Relaxed structures: Im-3m Nb(100) on R-3c InF3(11-20)

8 cells of Nb(100) on 2 of InF3(11-20), with [02-1] along [2-201]; the film is strained by +4.4% and −4.0% in the plane and +0.1% along its normal. The learned potential PET-MAD placed the film on the substrate, for up to three pairs of terminations. DFT then relaxed up to 6 Å on each side of the interface, with the rest of the substrate held and the rest of the film rigid, and the same atoms of each slab alone.

The interface (F96In32Nb56), relaxed in r2SCAN+rVV10:
184
Lattice="1.2503 7.5689 0 -11.4923 0 0 0 0 46.08" pbc="T T F"
F -7.961 0.506 7.017
F -2.215 0.506 7.017
F -8.726 3.134 7.134
F -2.98 3.134 7.134
F -7.684 5.659 8.184
F -1.938 5.659 8.184
In -7.203 7.566 8.808
In -1.457 7.566 8.808
In -8.167 3.781 8.861
In -2.421 3.781 8.861
F -8.274 1.873 9.718
F -2.528 1.873 9.718
F -5.463 6.965 9.749
F 0.283 6.965 9.749
F -9.9 4.413 9.785
F -4.154 4.413 9.785
F -6.917 4.265 10.443
F -1.17 4.265 10.443
F -8.457 7.103 10.395
F -2.711 7.103 10.395
F -11.173 1.905 10.642
F -5.427 1.905 10.642
In -11.457 0.006 11.44
In -5.71 0.006 11.44
In -5.159 3.791 11.469
In 0.587 3.791 11.469
F -4.81 5.687 12.233
F 0.936 5.687 12.233
F -7.508 0.559 12.339
F -1.762 0.559 12.339
F -9.092 3.23 12.333
F -3.346 3.23 12.333
F -10.377 0.599 13.095
F -4.631 0.599 13.095
F -6.223 3.182 13.123
F -0.477 3.182 13.123
F -7.681 5.677 13.209
F -1.935 5.677 13.209
In -8.619 0 14.015
In -2.873 0 14.015
In -7.994 3.784 14.015
In -2.248 3.784 14.015
F -8.307 1.892 14.82
F -2.561 1.892 14.82
F -9.787 4.384 14.883
F -4.041 4.384 14.883
F -5.576 6.969 14.883
F 0.17 6.969 14.883
F -6.914 4.384 15.688
F -1.168 4.384 15.688
F -8.449 6.969 15.688
F -2.703 6.969 15.688
F -5.434 1.892 15.751
F 0.313 1.892 15.751
In -5.746 0 16.556
In 0 0 16.556
In -5.121 3.784 16.556
In 0.625 3.784 16.556
F -7.539 0.6 17.424
F -1.793 0.6 17.424
F -9.074 3.185 17.424
F -3.328 3.185 17.424
F -4.808 5.677 17.362
F 0.938 5.677 17.362
F -10.412 0.6 18.23
F -4.666 0.6 18.23
F -6.201 3.185 18.23
F -0.455 3.185 18.23
F -7.681 5.677 18.292
F -1.935 5.677 18.292
In -8.619 0 19.097
In -2.873 0 19.097
In -7.994 3.784 19.097
In -2.248 3.784 19.097
F -8.307 1.892 19.903
F -2.561 1.892 19.903
F -9.787 4.384 19.965
F -4.041 4.384 19.965
F -5.576 6.969 19.965
F 0.17 6.969 19.965
F -5.434 1.892 20.833
F 0.313 1.892 20.833
F -6.914 4.384 20.771
F -1.168 4.384 20.771
F -8.449 6.969 20.771
F -2.703 6.969 20.771
In -5.746 0 21.639
In 0 0 21.639
In -5.121 3.784 21.639
In 0.625 3.784 21.639
F -10.482 5.663 22.437
F -4.817 5.682 22.449
F -7.496 0.697 22.54
F -9.054 3.238 22.499
F -3.341 3.218 22.539
F -1.751 0.586 22.559
F -4.599 0.632 23.241
F -10.368 0.627 23.264
F -6.247 3.203 23.293
F -7.485 5.853 23.349
F -0.402 3.226 23.381
F -2.006 5.671 23.407
In -7.981 4.002 24.079
In -8.59 0.199 24.217
In -2.3 3.811 24.234
In -1.614 7.567 24.224
F -2.534 1.901 25.003
F -8.882 2.197 25.007
F -9.746 4.623 25.065
F 0.041 6.717 25.077
F -6.793 0.287 25.232
F -4.065 4.287 25.219
F 0.187 1.167 25.773
F -6.988 4.136 25.84
F -0.936 4.171 25.771
F -8.135 6.76 25.814
F -2.852 7.087 25.784
In -10.705 3.053 26.063
In -10.092 6.741 26.762
In -5.237 4.292 27.037
In -4.541 7.346 27.048
F -4.623 1.661 27.649
F -9.43 3.649 27.638
F -7.18 1.579 27.793
F -2.337 0.145 27.909
F -9.654 1.023 27.868
F -0.436 2.766 27.862
F -2.652 4.777 27.863
Nb -8.18 0.276 29.316
Nb -6.138 2.643 29.349
Nb -4.143 5.61 29.342
Nb -3.585 0.95 29.406
Nb -1.688 3.837 29.428
Nb -9.009 4.818 29.402
Nb 0.086 6.832 29.445
Nb -10.679 1.971 29.467
Nb -6.547 5.239 30.823
Nb -5.839 0.474 30.982
Nb -8.419 2.429 31.028
Nb -3.945 3.351 31.004
Nb -9.066 7.164 31.036
Nb -1.391 1.479 31.103
Nb 0.508 4.351 31.057
Nb -2.035 6.185 31.073
Nb -8.068 0.013 32.6
Nb -6.185 2.899 32.596
Nb -8.692 4.783 32.611
Nb -4.305 5.726 32.616
Nb -3.636 1.02 32.683
Nb -10.62 1.928 32.683
Nb -1.704 3.844 32.687
Nb 0.208 6.675 32.702
Nb -5.838 0.526 34.317
Nb -1.372 1.472 34.317
Nb -8.398 2.418 34.317
Nb -3.933 3.364 34.317
Nb 0.533 4.311 34.317
Nb -6.493 5.257 34.317
Nb -2.027 6.203 34.317
Nb -9.053 7.149 34.317
Nb -8.07 0.054 35.976
Nb -3.604 1 35.976
Nb -10.63 1.946 35.976
Nb -6.165 2.892 35.976
Nb -1.699 3.838 35.976
Nb -8.725 4.785 35.976
Nb -4.259 5.731 35.976
Nb 0.207 6.677 35.976
Nb -5.84 0.524 37.637
Nb -1.375 1.47 37.637
Nb -8.401 2.416 37.637
Nb -3.935 3.362 37.637
Nb 0.531 4.308 37.637
Nb -6.495 5.254 37.637
Nb -2.03 6.2 37.637
Nb -9.056 7.147 37.637
Nb -8.078 0.046 39.115
Nb -3.612 0.992 39.115
Nb -10.638 1.938 39.115
Nb -6.172 2.884 39.115
Nb -1.706 3.831 39.115
Nb -8.733 4.777 39.115
Nb -4.267 5.723 39.115
Nb 0.199 6.669 39.115

The strained slab of Im-3m Nb(100) alone (Nb56), relaxed in r2SCAN+rVV10:
56
Lattice="1.2503 7.5689 0 -11.4923 0 0 0 0 23.04" pbc="T T F"
Nb -8.096 0.095 6.745
Nb -3.63 1.042 6.745
Nb -10.657 1.988 6.745
Nb -6.191 2.934 6.745
Nb -1.725 3.88 6.745
Nb -8.752 4.826 6.745
Nb -4.286 5.772 6.745
Nb 0.18 6.718 6.745
Nb -5.861 0.57 8.198
Nb -1.395 1.517 8.198
Nb -8.421 2.463 8.198
Nb -3.955 3.409 8.198
Nb 0.51 4.355 8.198
Nb -6.516 5.301 8.198
Nb -2.05 6.247 8.198
Nb -9.076 7.193 8.198
Nb -8.092 0.099 9.851
Nb -3.626 1.045 9.851
Nb -10.652 1.992 9.851
Nb -6.186 2.938 9.851
Nb -1.72 3.884 9.851
Nb -8.747 4.83 9.851
Nb -4.281 5.776 9.851
Nb 0.185 6.722 9.851
Nb -5.856 0.575 11.518
Nb -1.39 1.521 11.518
Nb -8.416 2.467 11.518
Nb -3.951 3.413 11.518
Nb 0.515 4.359 11.518
Nb -6.511 5.305 11.518
Nb -2.045 6.251 11.518
Nb -9.072 7.198 11.518
Nb -8.088 0.103 13.177
Nb -3.622 1.049 13.177
Nb -10.649 1.995 13.177
Nb -6.183 2.941 13.177
Nb -1.717 3.887 13.177
Nb -8.743 4.833 13.177
Nb -4.277 5.779 13.177
Nb 0.189 6.725 13.177
Nb -5.859 0.572 14.838
Nb -1.393 1.518 14.838
Nb -8.419 2.465 14.838
Nb -3.953 3.411 14.838
Nb 0.513 4.357 14.838
Nb -6.514 5.303 14.838
Nb -2.048 6.249 14.838
Nb -9.074 7.195 14.838
Nb -8.096 0.095 16.315
Nb -3.63 1.041 16.315
Nb -10.656 1.987 16.315
Nb -6.19 2.933 16.315
Nb -1.724 3.879 16.315
Nb -8.751 4.825 16.315
Nb -4.285 5.771 16.315
Nb 0.181 6.718 16.315
